Relaxed structures from a DFT study of interstitial O in a stack of amorphous Al2O3 between TiN(001) electrodes with 5.2 more O per nm²

They can include metastable forms and reference structures, such as a clean host or a free molecule. Learned potentials proposed many of the starting structures, and made any amorphous part.

A periodic cell (Al68N65O115Ti65), relaxed in r2SCAN:
313
Lattice="10.79 0 0 0 10.79 0 0.1492 -0.0123 27.499" pbc="T T T"
Ti 8.056 8.469 0.019
N 0.982 0.523 0.122
N 5.162 1.298 0.123
N 9.314 2.164 0.117
N 2.667 2.962 0.136
N 6.817 3.797 0.108
N 0.162 4.592 0.116
Ti 2.302 5.011 0.06
N 4.324 5.441 0.104
N 8.467 6.335 0.106
Ti 10.617 6.83 0.071
N 7.637 10.44 0.122
N 1.835 7.129 0.242
N 5.945 7.929 0.177
N 10.123 8.82 0.172
N 3.5 9.6 0.198
N 8.871 4.219 2.132
N 9.708 0.086 2.196
Ti 0.979 0.522 2.216
N 3.077 0.901 2.201
Ti 5.157 1.33 2.176
N 7.217 1.732 2.195
Ti 9.293 2.123 2.198
N 0.584 2.561 2.181
Ti 2.686 2.953 2.215
N 4.733 3.38 2.22
Ti 6.782 3.776 2.192
Ti 0.161 4.586 2.192
N 2.245 5.039 2.187
Ti 4.339 5.451 2.232
N 6.387 5.876 2.156
Ti 8.437 6.301 2.186
N 10.539 6.718 2.186
N 3.902 7.536 2.232
Ti 5.928 7.955 2.206
N 8.041 8.386 2.166
Ti 10.127 8.847 2.248
N 1.414 9.22 2.22
Ti 3.493 9.624 2.223
N 5.559 10.036 2.2
Ti 7.63 10.477 2.213
Ti 1.871 7.141 2.251
Ti 9.704 0.084 4.329
N 0.991 0.492 4.326
Ti 3.074 0.901 4.343
N 5.146 1.316 4.318
Ti 7.216 1.735 4.339
N 9.292 2.149 4.317
Ti 0.577 2.565 4.332
N 2.652 2.976 4.327
N 6.8 3.807 4.317
Ti 8.876 4.228 4.316
N 0.159 4.639 4.317
Ti 2.231 5.049 4.315
N 4.313 5.463 4.338
Ti 6.39 5.874 4.321
N 8.46 6.3 4.309
Ti 10.529 6.714 4.295
N 1.82 7.129 4.347
N 5.971 7.958 4.326
Ti 8.046 8.377 4.298
N 10.119 8.796 4.343
Ti 1.402 9.205 4.332
N 3.482 9.617 4.334
Ti 5.561 10.037 4.338
N 7.634 10.454 4.327
Ti 4.734 3.385 4.354
Ti 3.894 7.544 4.364
Ti 0.981 0.479 6.444
Ti 5.144 1.302 6.429
Ti 9.311 2.134 6.44
Ti 2.629 2.976 6.429
Ti 6.809 3.811 6.446
Ti 0.152 4.657 6.428
Ti 8.479 6.338 6.425
N 10.521 6.722 6.446
Ti 5.996 7.972 6.424
Ti 3.474 9.613 6.429
Ti 7.649 10.437 6.436
N 9.709 0.074 6.459
N 3.063 0.9 6.477
N 7.222 1.728 6.473
N 0.574 2.572 6.472
N 4.721 3.391 6.485
N 8.878 4.231 6.475
N 2.222 5.056 6.476
Ti 4.295 5.478 6.458
N 6.391 5.889 6.47
Ti 1.771 7.132 6.46
N 3.893 7.546 6.493
N 8.046 8.383 6.465
Ti 10.105 8.795 6.471
N 1.395 9.205 6.468
N 5.559 10.032 6.47
N 1.023 0.498 8.492
N 5.128 1.312 8.491
N 9.307 2.162 8.483
N 2.643 2.961 8.509
N 6.808 3.8 8.488
N 4.307 5.486 8.503
N 8.437 6.333 8.503
N 1.782 7.125 8.485
N 5.992 7.962 8.509
N 10.086 8.799 8.537
N 3.485 9.608 8.496
N 7.634 10.453 8.54
N 0.133 4.669 8.565
Ti 3.053 0.873 8.718
Ti 7.221 1.686 8.72
Ti 4.665 3.339 8.668
Ti 8.896 4.214 8.669
Ti 6.449 5.934 8.694
Ti 3.908 7.579 8.678
Ti 0.604 2.562 8.798
Ti 2.166 5.096 8.768
Ti 1.408 9.18 8.829
Ti 5.544 10.028 8.77
Ti 9.758 0.099 8.891
Ti 7.997 8.44 8.914
Ti 10.428 6.761 8.98
O 7.142 1.932 10.497
O 4.837 3.625 10.49
O 8.622 4.126 10.545
O 2.494 5.176 10.517
O 6.279 5.593 10.495
O 3.911 7.313 10.533
O 1.591 8.992 10.524
O 9.977 0.203 10.56
O 3.11 0.862 10.595
O 0.563 2.628 10.615
O 5.526 9.944 10.56
O 10.105 6.904 10.684
Al 4.403 5.546 10.831
O 7.86 8.523 10.784
Al 6.748 3.78 10.871
Al 9.976 3.444 11.521
Al 2.636 8.098 11.618
Al 4.368 0.082 11.751
Al 9.222 7.968 11.832
Al 2.164 1.817 11.852
Al 6.817 9.621 12.042
Al 7.279 1.477 12.323
O 2.682 3.428 12.254
Al 1.843 5.001 12.31
Al 10.047 0.11 12.41
O 9.031 2.276 12.449
O 3.629 9.34 12.382
O 8.219 10.685 12.352
O 6.319 3.098 12.519
O 0.103 4.568 12.462
O 1.932 6.783 12.509
O 10.395 9.127 12.474
O 5.917 0.331 12.591
O 4.492 5.271 12.557
O 0.972 0.899 12.727
Al 4.479 3.411 12.752
O 3.835 1.435 12.871
O 6.065 8.56 13.298
O 8.582 7.82 13.475
Al 4.419 8.737 13.891
Al 10.365 8.373 14.119
O 9.941 0.587 14.249
Al 9.177 2.532 14.217
O 8.862 4.315 14.314
O 1.85 4.965 14.268
O 1.414 8.644 14.291
Al 10.689 4.696 14.375
Al 4.779 5.664 14.45
O 10.66 6.585 14.395
Al 1.876 6.87 14.417
O 3.749 7.18 14.387
Al 0.848 1.281 14.54
O 4.353 3.873 14.528
O 6.496 6.126 14.538
Al 3.898 1.016 14.643
O 10.857 2.872 14.633
Al 7.16 7.904 14.639
O 2.47 2.014 14.848
O 7.825 1.619 14.894
O 3.743 10.047 14.914
Al 2.713 3.698 15.198
Al 7.776 5.209 15.371
O 7.405 9.689 15.379
Al 8.783 10.749 15.428
O 9.895 9.131 15.646
Al 2.149 9.508 15.59
O 5.048 1.498 15.843
O 1.276 0.176 15.896
Al 6.591 2.299 15.918
O 8.509 6.672 16.132
O 5.861 8.104 16.139
Al 10.408 6.565 16.25
O 1.46 6.909 16.175
O 6.935 3.968 16.277
O 10.594 4.806 16.315
O 4.37 5.624 16.477
O 2.271 3.823 16.894
Al 6.809 9.357 17.028
O 8.928 0.198 17.216
Al 5.207 6.935 17.228
O 2.525 8.979 17.231
Al 9.736 9.237 17.422
Al 0.582 3.737 17.465
O 6.721 1.915 17.633
O 0.258 1.99 17.572
Al 1.413 0.629 17.655
O 3.305 0.685 17.848
Al 4.989 1.522 17.807
Al 3.547 4.741 17.825
Al 1.64 7.457 17.823
O 10.489 7.526 17.818
O 8.434 5.012 18.041
O 8.134 8.599 17.959
Al 7.328 3.576 18.122
Al 8.177 6.751 18.149
O 5.612 10.193 18.082
O 4.497 3.26 18.176
Al 3.912 9.497 18.206
O 0.291 10.081 18.187
O 6.431 6.57 18.424
Al 9.562 1.354 18.457
O 2.273 5.914 18.471
O 4.296 7.767 18.512
O 8.859 2.883 18.751
O 0.332 4.102 19.247
Al 9.333 4.529 19.507
O 1.511 0.734 19.568
O 1.402 7.951 19.632
Al 3.213 1.067 19.717
O 6.577 3.874 19.733
O 4.3 5.34 19.692
O 5.015 1.317 19.759
O 9.14 6.423 19.774
Al 5.372 6.944 19.888
Al 0.882 9.861 19.885
O 3.682 9.994 19.91
Al 4.809 3.442 20.009
Al 2.811 6.377 20.119
Al 10.459 7.501 20.057
Al 5.656 10.35 20.183
O 9.514 0.997 20.268
O 3.016 2.793 20.278
O 6.202 8.587 20.361
O 10.029 9.22 20.369
Al 1.483 3.583 20.526
O 3.744 7.51 21.129
O 7.128 0.224 21.181
O 1.889 5.205 21.158
Al 8.843 10.322 21.211
O 8.891 3.974 21.273
O 6.49 6.23 21.277
Al 6.883 4.436 21.405
O 1.64 9.854 21.517
Al 9.651 2.241 21.611
Al 3.399 9.202 21.603
O 0.577 2.751 21.82
O 5.332 3.507 21.812
O 10.733 6.93 21.772
Al 6.917 7.869 21.785
O 4.908 10.141 21.963
O 8.421 8.711 22.201
Al 1.005 5.783 22.518
O 9.777 0.32 22.636
Al 6.041 0.468 22.641
Al 0.653 10.475 22.85
Al 9.753 7.812 22.929
O 7.265 4.626 23.208
O 4.719 1.464 23.406
O 9.074 2.544 23.355
Al 4.544 3.374 23.435
O 1.668 1.01 23.524
Al 9.008 4.395 23.455
O 6.372 7.741 23.508
O 3.055 9.462 23.51
Al 1.264 2.801 23.56
O 2.773 3.715 23.557
O 0.166 4.596 23.6
O 2.046 6.69 23.606
O 0.242 8.877 23.597
O 8.996 6.41 23.722
O 4.738 5.248 23.775
O 7.299 10.664 23.795
Al 3.335 0.408 23.935
Al 6.303 5.962 23.877
Al 8.711 0.994 24.217
Al 1.875 8.346 24.195
Al 3.218 5.657 24.476
Al 6.955 9.064 24.558
O 0.695 2.878 25.43
O 4.883 3.308 25.404
O 9.782 0.229 25.459
O 7.61 1.741 25.531
O 9.196 4.516 25.534
Al 0.311 4.757 25.466
Al 8.733 6.447 25.493
O 3.809 7.144 25.502
O 3.283 0.742 25.647
O 6.893 5.993 25.586
O 8.218 8.28 25.595
O 5.685 9.685 25.609
O 2.104 5.079 25.733
O 10.612 6.546 25.755
O 1.651 9.012 25.77
Ti 4.895 3.341 27.094
Ti 9.88 0.08 27.188
Ti 7.371 1.692 27.214
Ti 0.757 2.508 27.231
Ti 3.992 7.491 27.191
Ti 3.241 0.885 27.344
Ti 5.652 9.975 27.324
Ti 8.975 4.122 27.44
Ti 6.489 5.89 27.405
Ti 1.581 9.233 27.457

A periodic cell (Al68N65O115Ti65), relaxed in r2SCAN:
313
Lattice="10.79 0 0 0 10.79 0 0.1492 -0.0123 27.499" pbc="T T T"
Ti 8.813 4.155 0.016
N 0.962 0.543 0.135
N 5.14 1.319 0.149
N 9.299 2.179 0.131
N 2.656 2.981 0.147
N 6.791 3.823 0.138
N 0.158 4.61 0.108
Ti 2.3 5.03 0.075
N 4.311 5.467 0.093
N 8.47 6.354 0.115
Ti 10.611 6.85 0.088
Ti 8.053 8.487 0.064
N 7.617 10.463 0.139
N 1.823 7.159 0.237
N 5.93 7.957 0.188
N 10.109 8.843 0.182
N 3.484 9.616 0.201
N 8.864 4.235 2.135
N 9.698 0.102 2.199
Ti 0.97 0.537 2.23
N 3.062 0.916 2.207
Ti 5.136 1.343 2.209
N 7.206 1.748 2.197
Ti 9.29 2.137 2.215
N 0.575 2.577 2.183
Ti 2.676 2.972 2.227
N 4.72 3.4 2.226
Ti 6.763 3.796 2.214
Ti 0.164 4.606 2.199
N 2.237 5.058 2.187
Ti 4.322 5.466 2.241
N 6.376 5.896 2.161
Ti 8.439 6.323 2.196
N 10.533 6.735 2.189
N 3.891 7.553 2.225
Ti 5.916 7.977 2.22
N 8.032 8.402 2.177
N 1.403 9.237 2.223
Ti 3.479 9.64 2.236
N 5.547 10.052 2.206
Ti 7.618 10.489 2.233
Ti 1.855 7.162 2.257
Ti 10.121 8.863 2.259
Ti 9.699 0.095 4.332
N 0.983 0.504 4.33
N 5.138 1.329 4.326
Ti 7.21 1.748 4.342
N 9.285 2.161 4.321
Ti 0.572 2.58 4.349
N 2.646 2.99 4.33
N 6.792 3.821 4.327
Ti 8.869 4.243 4.312
N 0.154 4.654 4.319
Ti 2.227 5.066 4.315
N 4.305 5.477 4.346
Ti 6.381 5.889 4.318
N 8.454 6.314 4.316
Ti 10.525 6.728 4.299
N 1.813 7.143 4.35
N 5.963 7.971 4.332
Ti 8.039 8.389 4.304
N 10.113 8.809 4.35
Ti 1.395 9.217 4.336
N 3.473 9.629 4.337
Ti 5.551 10.047 4.345
N 7.626 10.466 4.334
Ti 3.066 0.911 4.351
Ti 4.724 3.401 4.362
Ti 3.885 7.557 4.367
Ti 0.977 0.48 6.438
Ti 5.14 1.311 6.425
Ti 9.302 2.141 6.433
Ti 2.633 2.987 6.429
Ti 6.803 3.825 6.448
Ti 0.147 4.676 6.423
Ti 8.477 6.346 6.425
N 10.517 6.731 6.448
Ti 5.988 7.977 6.425
Ti 3.468 9.621 6.429
Ti 7.647 10.446 6.432
N 9.705 0.082 6.462
N 3.058 0.908 6.485
N 7.218 1.738 6.474
N 0.571 2.582 6.487
N 4.718 3.4 6.491
N 8.875 4.242 6.476
N 2.219 5.066 6.481
Ti 4.293 5.486 6.464
N 6.387 5.898 6.473
Ti 1.769 7.143 6.46
N 3.889 7.554 6.498
N 8.041 8.392 6.479
Ti 10.103 8.802 6.468
N 1.391 9.212 6.473
N 5.554 10.039 6.473
N 1.019 0.502 8.491
N 5.127 1.317 8.489
N 9.306 2.164 8.478
N 2.643 2.969 8.506
N 6.811 3.808 8.494
N 4.309 5.487 8.516
N 8.438 6.338 8.504
N 1.779 7.126 8.486
N 5.989 7.965 8.507
N 10.085 8.803 8.536
N 3.478 9.616 8.499
N 7.637 10.459 8.537
N 0.132 4.678 8.561
Ti 3.053 0.875 8.697
Ti 7.231 1.689 8.682
Ti 0.596 2.566 8.691
Ti 4.665 3.331 8.652
Ti 8.899 4.223 8.658
Ti 6.453 5.942 8.692
Ti 3.909 7.587 8.667
Ti 5.537 10.037 8.745
Ti 2.158 5.098 8.751
Ti 1.402 9.186 8.813
Ti 9.76 0.102 8.884
Ti 8 8.445 8.865
Ti 10.43 6.763 8.976
O 7.177 1.932 10.473
O 4.848 3.6 10.496
O 2.498 5.152 10.515
O 6.283 5.59 10.497
O 3.913 7.301 10.533
O 1.566 8.988 10.517
O 5.505 9.948 10.537
O 9.999 0.187 10.56
O 3.111 0.918 10.609
O 0.569 2.621 10.596
O 8.641 4.124 10.553
O 10.113 6.885 10.693
Al 6.758 3.775 10.841
Al 4.401 5.516 10.776
O 7.874 8.524 10.778
Al 9.991 3.441 11.508
Al 1.967 1.897 11.637
Al 2.631 8.092 11.573
Al 4.366 0.149 11.75
Al 9.223 7.95 11.82
Al 6.834 9.637 11.929
Al 7.326 1.474 12.249
O 2.673 3.365 12.258
Al 1.897 4.973 12.288
O 3.598 9.376 12.338
Al 10.089 0.076 12.391
O 8.259 10.664 12.371
O 5.977 0.323 12.519
O 9.089 2.242 12.465
O 6.379 3.099 12.51
O 0.151 4.525 12.485
O 4.474 5.226 12.518
O 1.968 6.766 12.511
O 10.413 9.087 12.487
O 1.02 0.884 12.697
Al 4.49 3.313 12.724
O 4.011 1.478 12.955
O 6.06 8.561 13.204
O 8.608 7.761 13.495
Al 4.411 8.747 13.777
Al 10.426 8.331 14.111
Al 9.289 2.452 14.228
O 10.039 0.515 14.256
O 8.94 4.236 14.338
O 1.916 4.949 14.291
Al 4.807 5.63 14.294
O 1.481 8.621 14.292
Al 10.773 4.644 14.373
O 10.705 6.551 14.403
Al 1.937 6.846 14.392
O 3.819 7.178 14.36
Al 0.977 1.22 14.509
O 4.39 3.861 14.512
O 6.538 6.124 14.488
Al 7.117 7.941 14.507
Al 4.043 1.027 14.682
O 0.17 2.811 14.666
O 2.576 1.966 14.928
O 3.871 10.029 14.903
O 7.995 1.577 15.045
Al 2.768 3.67 15.235
Al 7.79 5.144 15.271
O 7.425 9.669 15.322
Al 8.853 10.672 15.393
Al 2.298 9.434 15.584
O 9.899 9.015 15.668
O 1.388 0.079 15.861
O 5.217 1.467 15.922
Al 6.765 2.284 16.017
O 6.862 4.014 16.239
Al 10.521 6.512 16.24
O 1.51 6.958 16.175
O 6.031 7.976 16.174
O 10.769 4.795 16.293
O 8.654 6.342 16.31
O 4.314 5.577 16.484
O 2.282 3.712 16.972
Al 6.884 9.324 16.975
O 8.962 0.059 17.231
Al 5.367 6.733 17.175
O 2.792 8.853 17.21
Al 0.485 3.575 17.428
Al 9.818 9.176 17.446
Al 1.507 0.538 17.608
O 0.301 1.807 17.552
O 9.267 3.122 17.576
O 3.361 0.773 17.833
Al 5.116 1.438 17.835
O 6.852 2.016 17.773
Al 3.509 4.707 17.817
Al 1.699 7.465 17.821
O 10.518 7.438 17.868
O 8.147 8.493 17.932
Al 8.229 6.707 18.009
O 5.706 10.204 18.029
Al 6.644 3.905 18.116
O 0.555 9.839 18.052
O 4.76 3.392 18.181
O 6.629 5.929 18.162
Al 4.127 9.319 18.218
Al 9.428 1.439 18.257
O 8.519 4.105 18.316
O 2.331 5.921 18.484
O 4.663 7.639 18.521
O 0.276 3.954 19.296
O 1.532 0.65 19.549
O 9.116 6.279 19.563
Al 3.232 1.02 19.652
O 1.431 7.867 19.652
O 5.029 1.291 19.768
Al 9.444 4.55 19.784
O 4.289 5.308 19.834
Al 0.96 9.77 19.817
O 6.558 3.83 19.898
Al 10.432 7.464 19.928
O 3.759 9.914 19.855
O 9.3 1.252 20.025
Al 5.271 6.906 20.095
O 10.002 9.231 20.124
O 3.022 2.778 20.176
Al 4.786 3.43 20.152
Al 2.749 6.317 20.172
Al 5.674 10.318 20.241
O 6.231 8.528 20.374
Al 1.482 3.497 20.578
O 3.749 7.484 21.112
Al 8.838 10.321 21.056
O 7.132 0.192 21.18
O 1.816 5.157 21.168
O 8.88 3.899 21.32
O 6.525 6.211 21.294
Al 6.856 4.399 21.535
O 1.674 9.769 21.459
Al 3.411 9.183 21.634
Al 9.648 2.133 21.651
O 10.636 6.864 21.663
O 0.556 2.695 21.845
Al 6.966 7.859 21.821
O 5.3 3.482 21.931
O 4.936 10.095 21.951
O 8.486 8.705 22.07
O 9.897 0.342 22.272
Al 0.938 5.764 22.537
Al 6.043 0.429 22.686
Al 0.67 10.453 22.756
Al 9.748 7.798 22.9
O 7.269 4.628 23.283
O 4.718 1.393 23.436
O 9.033 2.462 23.396
O 1.641 0.943 23.519
Al 4.49 3.342 23.548
O 2.746 3.569 23.478
O 6.408 7.751 23.52
O 0.235 8.875 23.515
O 3.056 9.447 23.494
Al 1.24 2.734 23.614
Al 8.994 4.333 23.648
O 0.128 4.578 23.611
O 2.005 6.72 23.567
O 8.995 6.443 23.733
O 4.686 5.294 23.813
O 7.338 10.65 23.804
Al 3.308 0.389 23.992
Al 6.282 5.964 23.968
Al 1.85 8.37 24.228
Al 8.536 1.089 24.439
Al 3.228 5.842 24.558
Al 6.951 9.065 24.631
O 0.682 2.877 25.437
O 4.861 3.316 25.411
O 9.719 0.261 25.46
O 9.188 4.523 25.528
Al 0.323 4.761 25.505
Al 8.738 6.478 25.524
O 3.748 7.294 25.507
O 7.45 1.827 25.609
O 6.898 6.02 25.62
O 8.226 8.299 25.615
O 5.668 9.726 25.612
O 3.248 0.772 25.674
O 2.123 5.093 25.704
O 10.618 6.556 25.754
O 1.575 9.1 25.753
Ti 4.881 3.363 27.117
Ti 9.852 0.104 27.215
Ti 7.326 1.719 27.332
Ti 0.743 2.514 27.267
Ti 3.976 7.54 27.25
Ti 5.643 9.998 27.348
Ti 3.23 0.908 27.383
Ti 6.469 5.907 27.467
Ti 1.554 9.259 27.463

A periodic cell (Al68N65O115Ti65), relaxed in r2SCAN:
313
Lattice="10.79 0 0 0 10.79 0 0.1492 -0.0123 27.499" pbc="T T T"
Ti 2.289 5.024 0.047
Ti 8.06 8.473 0.023
N 0.971 0.53 0.114
N 5.156 1.309 0.144
N 9.309 2.176 0.122
N 2.662 2.971 0.14
N 6.811 3.824 0.125
N 0.157 4.608 0.117
N 4.319 5.46 0.1
N 8.462 6.345 0.11
Ti 10.606 6.83 0.064
N 7.629 10.452 0.126
N 1.831 7.137 0.23
N 5.94 7.94 0.168
N 10.12 8.832 0.166
N 3.494 9.598 0.194
N 8.867 4.233 2.141
N 9.701 0.096 2.195
Ti 0.973 0.526 2.216
N 3.068 0.91 2.201
Ti 5.146 1.336 2.19
N 7.212 1.744 2.192
Ti 9.289 2.136 2.199
N 0.578 2.571 2.173
Ti 2.677 2.968 2.217
N 4.727 3.395 2.216
Ti 6.779 3.799 2.198
Ti 0.151 4.603 2.194
N 2.239 5.052 2.184
Ti 4.334 5.469 2.228
N 6.381 5.891 2.159
Ti 8.43 6.311 2.19
N 10.533 6.729 2.185
Ti 1.866 7.152 2.245
N 3.896 7.546 2.233
Ti 5.92 7.964 2.203
N 8.036 8.396 2.167
Ti 10.127 8.856 2.242
N 1.407 9.228 2.212
Ti 3.483 9.627 2.214
N 5.552 10.044 2.2
Ti 7.626 10.482 2.216
Ti 9.697 0.092 4.328
N 0.983 0.502 4.324
Ti 3.066 0.911 4.342
N 5.139 1.327 4.32
Ti 7.21 1.746 4.338
N 9.285 2.16 4.318
Ti 0.57 2.576 4.33
N 2.645 2.987 4.327
N 6.794 3.819 4.319
Ti 8.869 4.24 4.322
N 0.153 4.651 4.319
Ti 2.224 5.062 4.315
N 4.306 5.476 4.336
Ti 6.383 5.888 4.325
N 8.453 6.311 4.312
Ti 10.522 6.726 4.294
N 1.813 7.14 4.344
N 5.964 7.969 4.326
Ti 8.04 8.387 4.295
N 10.113 8.807 4.34
Ti 1.395 9.215 4.332
N 3.474 9.627 4.332
Ti 5.553 10.045 4.338
N 7.627 10.463 4.329
Ti 4.725 3.399 4.352
Ti 3.887 7.555 4.365
Ti 0.972 0.492 6.441
Ti 5.136 1.313 6.427
Ti 9.304 2.144 6.442
Ti 2.62 2.988 6.429
Ti 6.802 3.824 6.446
Ti 0.144 4.668 6.429
Ti 8.473 6.349 6.427
N 10.514 6.732 6.444
Ti 5.991 7.983 6.426
Ti 3.467 9.624 6.429
Ti 7.643 10.445 6.438
N 9.7 0.084 6.458
N 3.054 0.911 6.476
N 7.215 1.738 6.473
N 0.566 2.583 6.476
N 4.712 3.403 6.483
N 8.871 4.242 6.478
N 2.214 5.067 6.477
Ti 4.287 5.491 6.459
N 6.384 5.901 6.473
Ti 1.763 7.142 6.46
N 3.886 7.559 6.493
N 8.039 8.393 6.461
Ti 10.094 8.804 6.471
N 1.387 9.216 6.466
N 5.552 10.043 6.47
N 1.012 0.51 8.492
N 5.118 1.324 8.487
N 9.302 2.166 8.491
N 2.632 2.976 8.509
N 6.798 3.813 8.483
N 4.3 5.502 8.502
N 8.429 6.347 8.508
N 1.776 7.136 8.483
N 5.988 7.974 8.514
N 10.073 8.806 8.53
N 3.473 9.622 8.496
N 7.626 10.457 8.548
N 0.126 4.678 8.573
Ti 3.045 0.887 8.719
Ti 7.213 1.698 8.715
Ti 4.66 3.351 8.669
Ti 8.888 4.225 8.674
Ti 6.44 5.944 8.694
Ti 3.899 7.591 8.681
Ti 0.594 2.569 8.794
Ti 2.157 5.109 8.771
Ti 1.395 9.195 8.814
Ti 5.534 10.04 8.766
Ti 9.75 0.1 8.901
Ti 7.99 8.444 8.947
Ti 10.416 6.777 8.995
O 7.122 1.943 10.485
O 4.825 3.642 10.483
O 8.61 4.144 10.54
O 2.495 5.211 10.518
O 6.268 5.607 10.498
O 3.898 7.337 10.536
O 1.544 9.005 10.511
O 9.982 0.139 10.571
O 3.102 0.903 10.593
O 0.566 2.612 10.632
O 5.494 9.955 10.554
O 10.084 6.933 10.692
Al 4.395 5.562 10.835
O 7.859 8.513 10.819
Al 6.734 3.793 10.884
Al 9.976 3.473 11.523
Al 2.596 8.12 11.599
Al 4.341 0.128 11.761
Al 2.077 1.856 11.798
Al 9.213 7.941 11.909
Al 6.788 9.641 11.999
O 2.644 3.443 12.243
Al 7.283 1.484 12.301
Al 1.849 5.056 12.31
Al 10.065 0.046 12.424
O 9.01 2.269 12.385
O 0.093 4.673 12.379
O 3.55 9.392 12.368
O 8.216 10.668 12.354
O 6.304 3.106 12.516
O 1.918 6.842 12.544
O 5.917 0.344 12.565
O 4.474 5.272 12.559
O 10.385 9.067 12.6
O 1.014 0.799 12.69
Al 4.442 3.388 12.759
O 3.872 1.488 12.888
O 5.965 8.561 13.215
O 8.53 7.752 13.537
Al 4.32 8.755 13.85
Al 9.236 2.508 14.144
O 9.946 0.611 14.227
O 8.852 4.287 14.2
O 1.865 4.998 14.24
O 0.155 2.863 14.307
Al 10.68 4.713 14.3
Al 10.337 8.319 14.277
Al 4.754 5.657 14.426
O 3.73 7.189 14.416
Al 0.883 1.255 14.486
O 4.296 3.869 14.528
O 6.505 6.13 14.526
O 10.684 6.575 14.495
Al 1.825 6.86 14.52
Al 7.036 7.96 14.524
O 1.393 8.621 14.532
Al 3.961 1.067 14.67
O 2.491 1.997 14.849
O 7.876 1.666 14.903
O 3.777 10.088 14.92
Al 2.617 3.684 15.169
O 7.292 9.787 15.245
Al 7.813 5.183 15.279
Al 8.752 10.772 15.388
O 9.735 9.213 15.662
Al 2.216 9.568 15.712
O 1.296 0.221 15.904
O 5.14 1.545 15.881
Al 6.695 2.335 15.969
O 10.654 4.536 16.09
O 5.988 8.003 16.133
O 6.945 4.028 16.275
O 4.426 5.594 16.417
O 8.653 6.293 16.384
O 1.458 6.738 16.362
Al 10.512 6.221 16.641
O 2.273 3.778 16.924
Al 6.765 9.43 16.887
O 8.86 0.271 17.209
Al 5.506 6.702 17.185
O 2.823 8.795 17.204
O 10.835 2.053 17.508
Al 9.686 9.367 17.453
Al 0.516 3.804 17.586
Al 1.3 0.774 17.662
O 6.862 1.988 17.71
Al 3.621 4.619 17.668
O 3.237 0.968 17.822
Al 5.058 1.464 17.802
Al 1.975 7.309 17.89
O 10.126 7.66 17.872
O 7.944 8.685 17.933
O 5.561 10.269 17.891
O 0.462 10.004 18.013
Al 8.296 6.915 18.057
O 4.785 3.393 18.224
Al 6.962 3.878 18.159
O 6.741 5.919 18.188
Al 4.156 9.225 18.224
Al 9.162 1.755 18.3
O 10.831 5.422 18.327
O 8.773 3.567 18.402
O 4.773 7.591 18.531
O 2.728 5.86 18.598
O 1.383 7.915 19.466
O 1.493 0.709 19.583
Al 3.225 1.008 19.63
O 0.323 3.469 19.597
Al 9.675 4.616 19.569
O 5.065 1.261 19.711
O 8.94 6.331 19.671
Al 10.416 7.417 19.733
Al 0.926 9.77 19.737
O 3.771 9.903 19.809
O 6.679 3.758 19.904
O 9.254 1.244 20.063
Al 5.383 6.874 20.135
O 10.005 9.239 20.138
Al 4.919 3.345 20.178
O 4.539 5.219 20.176
Al 2.996 6.051 20.331
Al 5.667 10.342 20.252
O 3.16 2.685 20.369
O 6.219 8.549 20.425
Al 1.586 3.317 20.734
Al 8.881 10.387 21.016
O 3.767 7.465 21.096
O 7.127 0.183 21.177
O 1.898 5.027 21.239
O 9.035 4.026 21.366
O 6.613 6.228 21.398
O 1.703 9.752 21.403
Al 6.997 4.392 21.501
Al 9.754 2.179 21.587
O 10.716 6.878 21.561
Al 3.418 9.165 21.577
Al 7.055 7.894 21.815
O 4.866 10.215 21.936
O 5.512 3.307 21.975
O 0.667 2.609 22.057
O 8.521 8.781 22.101
O 9.942 0.352 22.301
Al 0.925 5.762 22.465
Al 6.066 0.506 22.639
Al 0.726 10.444 22.708
Al 9.824 7.826 22.768
O 9.043 2.472 23.331
Al 9.08 4.336 23.348
O 7.34 4.634 23.28
O 4.768 1.385 23.535
O 2.03 6.634 23.538
O 6.429 7.795 23.503
O 0.303 8.858 23.483
O 3.124 9.342 23.475
O 1.763 0.854 23.562
Al 4.63 3.295 23.552
O 2.848 3.631 23.642
O 0.133 4.635 23.604
Al 1.393 2.632 23.707
O 4.766 5.239 23.745
O 9.044 6.503 23.655
Al 6.329 5.988 23.835
O 7.338 10.688 23.789
Al 3.419 0.266 23.979
Al 1.889 8.29 24.169
Al 8.598 1.09 24.338
Al 3.209 5.588 24.423
Al 6.986 9.099 24.579
O 9.74 0.258 25.439
O 0.703 2.861 25.44
O 4.925 3.326 25.45
Al 0.306 4.757 25.44
Al 8.76 6.484 25.417
O 9.203 4.534 25.544
O 3.771 7.122 25.466
O 7.523 1.806 25.587
O 6.911 6.035 25.56
O 8.233 8.306 25.608
O 5.687 9.71 25.599
O 3.297 0.696 25.672
O 2.096 5.076 25.718
O 10.617 6.557 25.747
O 1.641 9.004 25.73
Ti 4.897 3.364 27.144
Ti 9.865 0.096 27.177
Ti 3.979 7.484 27.152
Ti 7.348 1.71 27.287
Ti 0.748 2.513 27.274
Ti 5.647 9.979 27.325
Ti 3.238 0.895 27.361
Ti 8.97 4.152 27.415
Ti 6.502 5.912 27.373
Ti 1.572 9.236 27.423
